Relaxed structures: Cmce BaB2Se6(001) on P3121 BeF2(10-11)

2 cells of BaB2Se6(001) on 3 of BeF2(10-11), with [1-10] along [2-1-1-3]; the film is strained by +3.3% and −0.2% in the plane and −0.3% along its normal. The learned potential PET-MAD placed the film on the substrate, for up to three pairs of terminations. DFT then relaxed up to 6 Å on each side of the interface, with the rest of the substrate held and the rest of the film rigid, and the same atoms of each slab alone.

The interface (16 B, 8 Ba, 54 Be, 108 F and 48 Se atoms), relaxed in r2SCAN+rVV10:
234
Lattice="2.3064 6.473 0 -11.532 6.473 0 0 0 51.2" pbc="T T F"
F -10.318 8.039 6.663
F -5.706 8.039 6.663
F -1.093 8.039 6.663
F -5.177 3.282 7.431
F -0.564 3.282 7.431
F -7.483 9.755 7.431
Be 0.357 2.03 7.713
F -7.184 4.867 7.711
F -2.571 4.867 7.711
Be -6.562 8.503 7.713
Be -1.949 8.503 7.713
F -9.49 11.34 7.711
Be -8.097 6.015 7.984
Be -3.484 6.015 7.984
Be 1.129 6.015 7.984
F -0.716 0.902 8.215
Be -5.792 4.388 8.239
Be -1.179 4.388 8.239
F -9.521 5.681 8.159
F -4.908 5.681 8.159
F -0.296 5.681 8.159
F -7.635 7.375 8.215
F -3.023 7.375 8.215
Be -8.098 10.861 8.239
F -3.517 2.358 9.087
F -10.436 8.831 9.087
F -5.823 8.831 9.087
F -5.893 4.051 9.747
F -1.28 4.051 9.747
F -8.199 10.524 9.747
Be -3.542 1.998 10.569
F -7.612 5.654 10.597
F -2.999 5.654 10.597
F 1.613 5.654 10.597
Be -10.461 8.471 10.569
Be -5.848 8.471 10.569
F -9.568 7.222 10.845
F -4.956 7.222 10.845
F -0.343 7.222 10.845
Be -6.741 4.405 10.982
Be -2.128 4.405 10.982
Be -9.048 10.878 10.982
F -0.344 1.658 11.086
F -7.263 8.131 11.086
F -2.65 8.131 11.086
F -3.043 3.231 11.367
Be -8.152 6.911 11.362
Be -3.539 6.911 11.362
Be 1.074 6.911 11.362
F -9.963 9.704 11.367
F -5.35 9.704 11.367
F -5.837 4.709 12.192
F -1.224 4.709 12.192
F -8.143 11.182 12.192
F -8.143 6.597 12.876
F -3.531 6.597 12.876
F 1.082 6.597 12.876
Be -5.864 4.422 13.716
Be -1.252 4.422 13.716
Be -8.171 10.895 13.716
F -9.928 8.104 13.769
F -5.315 8.104 13.769
F -0.702 8.104 13.769
F -4.993 3.175 14.015
F -0.38 3.175 14.015
F -7.299 9.648 14.015
Be -9.029 6.886 14.106
Be -4.416 6.886 14.106
Be 0.197 6.886 14.106
F -7.299 4.124 14.196
F -2.687 4.124 14.196
F -9.606 10.597 14.196
F -9.928 5.668 14.442
F -5.315 5.668 14.442
F -0.702 5.668 14.442
Be -3.558 2.876 14.495
Be -10.477 9.349 14.495
Be -5.864 9.349 14.495
F -1.224 0.702 15.335
F -8.143 7.175 15.335
F -3.531 7.175 15.335
F -3.531 2.589 16.019
F -10.45 9.062 16.019
F -5.837 9.062 16.019
F -5.315 4.096 16.913
F -0.702 4.096 16.913
Be -8.171 6.888 16.859
Be -3.558 6.888 16.859
Be 1.055 6.888 16.859
F -7.621 10.569 16.913
Be -4.416 2.878 17.249
Be 0.197 2.878 17.249
F -7.299 5.64 17.158
F -2.687 5.64 17.158
F 1.926 5.64 17.158
Be -6.723 9.351 17.249
F -9.606 6.589 17.34
F -4.993 6.589 17.34
F -0.38 6.589 17.34
F -0.702 1.66 17.585
Be -5.864 5.342 17.639
Be -1.252 5.342 17.639
F -7.621 8.133 17.585
F -3.008 8.133 17.585
Be -8.171 11.815 17.639
F -3.531 3.167 18.479
F 1.082 3.167 18.479
F -5.837 9.64 18.479
F -5.837 5.054 19.163
F -1.224 5.054 19.163
F -8.143 11.528 19.163
Be -3.531 2.841 19.986
Be -10.447 9.282 19.976
Be -5.809 9.33 20.013
F -2.691 1.565 20.201
F -2.973 6.516 20.211
F 1.606 6.509 20.156
F -9.505 8.058 20.186
F -7.516 6.553 20.267
F -0.381 2.526 20.37
Be -6.634 5.301 20.448
Be -2.05 5.293 20.448
F -4.935 8.092 20.365
Be -9.015 11.768 20.396
F -2.645 9.036 20.518
F -7.236 9.052 20.551
F -9.891 10.534 20.708
Be -1.278 1.33 20.773
F -2.922 4.037 20.767
F -5.243 10.564 20.756
Be -8.132 7.828 20.864
Be -3.505 7.797 20.904
F -5.631 5.491 21.612
F -8.055 12.01 21.591
F -1.127 5.526 21.675
F -1.375 1.207 22.296
F -3.417 7.59 22.438
F -8.237 7.654 22.434
F -10.432 8.69 22.454
Be -5.693 5.263 23.129
Be -8.116 11.62 23.079
Be -1.084 5.251 23.204
Be -9.497 7.79 23.325
F -7.168 10.458 23.431
F -9.543 11.12 23.388
Be 1.101 3.379 23.504
F -0.328 3.917 23.487
F -4.854 3.977 23.504
F -7.166 5 23.533
F -5.205 8.95 23.47
F -2.568 4.992 23.68
Be -1.8 1.211 23.793
F -9.951 6.417 23.845
Be -4.23 7.739 23.78
F -0.426 6.416 23.936
F -5.147 6.462 23.882
Be -5.742 10.285 23.945
F -2.82 2.457 23.982
Be -3.44 3.802 23.993
F -9.607 8.849 24.512
F -0.612 1.266 24.688
F -3.468 7.929 25.043
Se -5.597 10.197 26.245
Se -0.866 4.001 26.479
Se -7.34 7.068 26.458
Se -8.879 10.895 26.641
Se -3.927 4.607 26.653
Se -0.48 7.193 26.833
Ba -10.741 7.711 27.086
B -7.3 5.293 27.461
B -7.186 10.216 27.579
Ba -3.654 7.797 27.688
B -2.404 3.904 27.827
B -0.316 5.429 27.844
Se -5.577 4.789 28.411
Se -7.337 8.381 28.456
Se -2.661 2.123 28.736
Se 1.517 5.012 28.656
Se -8.764 5.138 28.929
Se -1.819 5.261 29.281
Se 0.409 2.07 31.313
Se -4.204 8.543 31.313
Se -4.868 5.396 31.795
Se -7.922 8.109 31.8
Se -1.003 8.109 31.8
Se -9.481 11.869 31.795
B -0.226 0.721 32.756
Ba -1.471 4.695 32.754
B -4.839 7.194 32.756
B -9.637 8.677 32.759
B -2.718 8.677 32.759
Ba -6.084 11.168 32.754
Se -1.94 1.287 33.718
Se -5.004 4.005 33.719
Se -6.553 7.76 33.718
Se -9.617 10.478 33.719
Se -10.272 7.328 34.203
Se -3.352 7.328 34.203
Se -1.048 4.095 36.444
Se -5.661 10.568 36.444
Se -4.246 4.529 36.93
Se -7.309 7.241 36.929
Se -0.39 7.241 36.929
Se -8.859 11.002 36.93
B -2.534 3.96 37.891
B -7.332 5.444 37.891
B -0.413 5.444 37.891
Ba -10.705 7.943 37.892
Ba -3.786 7.943 37.892
B -7.146 10.433 37.891
Se -2.559 2.163 38.855
Se -5.619 4.866 38.851
Se 1.3 4.866 38.851
Se -7.172 8.636 38.855
Se -8.819 5.309 39.336
Se -1.9 5.309 39.336
Se 0.537 1.891 41.534
Se -4.076 8.364 41.534
Se -4.974 5.27 42.131
Se -7.774 8.155 42.133
Se -0.855 8.155 42.133
Se -9.587 11.743 42.131
Ba -1.399 4.596 42.727
Ba -6.011 11.069 42.727
B -0.14 0.612 43.038
B -4.753 7.085 43.038
B -9.563 8.56 43.041
B -2.644 8.56 43.041
Se -1.756 1.361 44.04
Se -5.138 3.855 44.047
Se -6.369 7.834 44.04
Se -9.751 10.328 44.047
Se -10.124 7.12 44.397
Se -3.205 7.12 44.397

The strained slab of Cmce BaB2Se6(001) alone (16 B, 8 Ba and 48 Se atoms), relaxed in r2SCAN+rVV10:
72
Lattice="2.3064 6.473 0 -11.532 6.473 0 0 0 32" pbc="T T F"
Se -0.746 3.494 6.96
Se -5.359 9.967 6.96
Se -3.925 4.188 7.298
Se -7.253 6.713 7.295
Se -0.334 6.713 7.295
Se -8.537 10.661 7.298
B -2.295 3.467 8.313
B -7.106 4.941 8.307
B -0.187 4.941 8.307
B -6.907 9.94 8.313
Ba -10.467 7.455 8.589
Ba -3.547 7.455 8.589
Se -2.495 1.647 9.219
Se -5.316 4.523 9.214
Se 1.603 4.523 9.214
Se -7.107 8.12 9.219
Se -1.645 4.784 9.801
Se -6.257 11.257 9.801
Se 0.564 1.687 11.988
Se -4.049 8.16 11.988
Se -4.713 5.013 12.47
Se -7.767 7.726 12.475
Se -0.848 7.726 12.475
Se -9.326 11.486 12.47
B -0.071 0.339 13.431
Ba -1.316 4.312 13.429
B -4.684 6.812 13.431
B -9.483 8.294 13.434
B -2.563 8.294 13.434
Ba -5.929 10.785 13.429
Se -4.849 3.622 14.394
Se -6.398 7.377 14.393
Se 0.521 7.377 14.393
Se -9.462 10.095 14.394
Se -10.117 6.945 14.878
Se -3.198 6.945 14.878
Se -0.894 3.713 17.119
Se -5.506 10.186 17.119
Se -4.091 4.146 17.605
Se -7.154 6.859 17.604
Se -0.235 6.859 17.604
Se -8.704 10.619 17.605
B -2.379 3.577 18.566
B -7.177 5.061 18.566
B -0.258 5.061 18.566
Ba -10.55 7.56 18.567
Ba -3.631 7.56 18.567
B -6.992 10.05 18.566
Se -2.404 1.781 19.53
Se -5.464 4.484 19.526
Se 1.455 4.484 19.526
Se -7.017 8.254 19.53
Se -8.664 4.926 20.011
Se -1.745 4.926 20.011
Se -10.84 7.982 22.209
Se -3.921 7.982 22.209
Se -4.819 4.887 22.806
Se -7.62 7.772 22.808
Se -0.7 7.772 22.808
Se -9.432 11.36 22.806
Ba -1.244 4.213 23.402
Ba -5.857 10.687 23.402
B 0.015 0.229 23.713
B -4.598 6.702 23.713
B -9.409 8.177 23.716
B -2.49 8.177 23.716
Se -1.601 0.978 24.715
Se -4.983 3.472 24.722
Se -6.214 7.451 24.715
Se -9.596 9.945 24.722
Se -9.97 6.737 25.072
Se -3.05 6.737 25.072
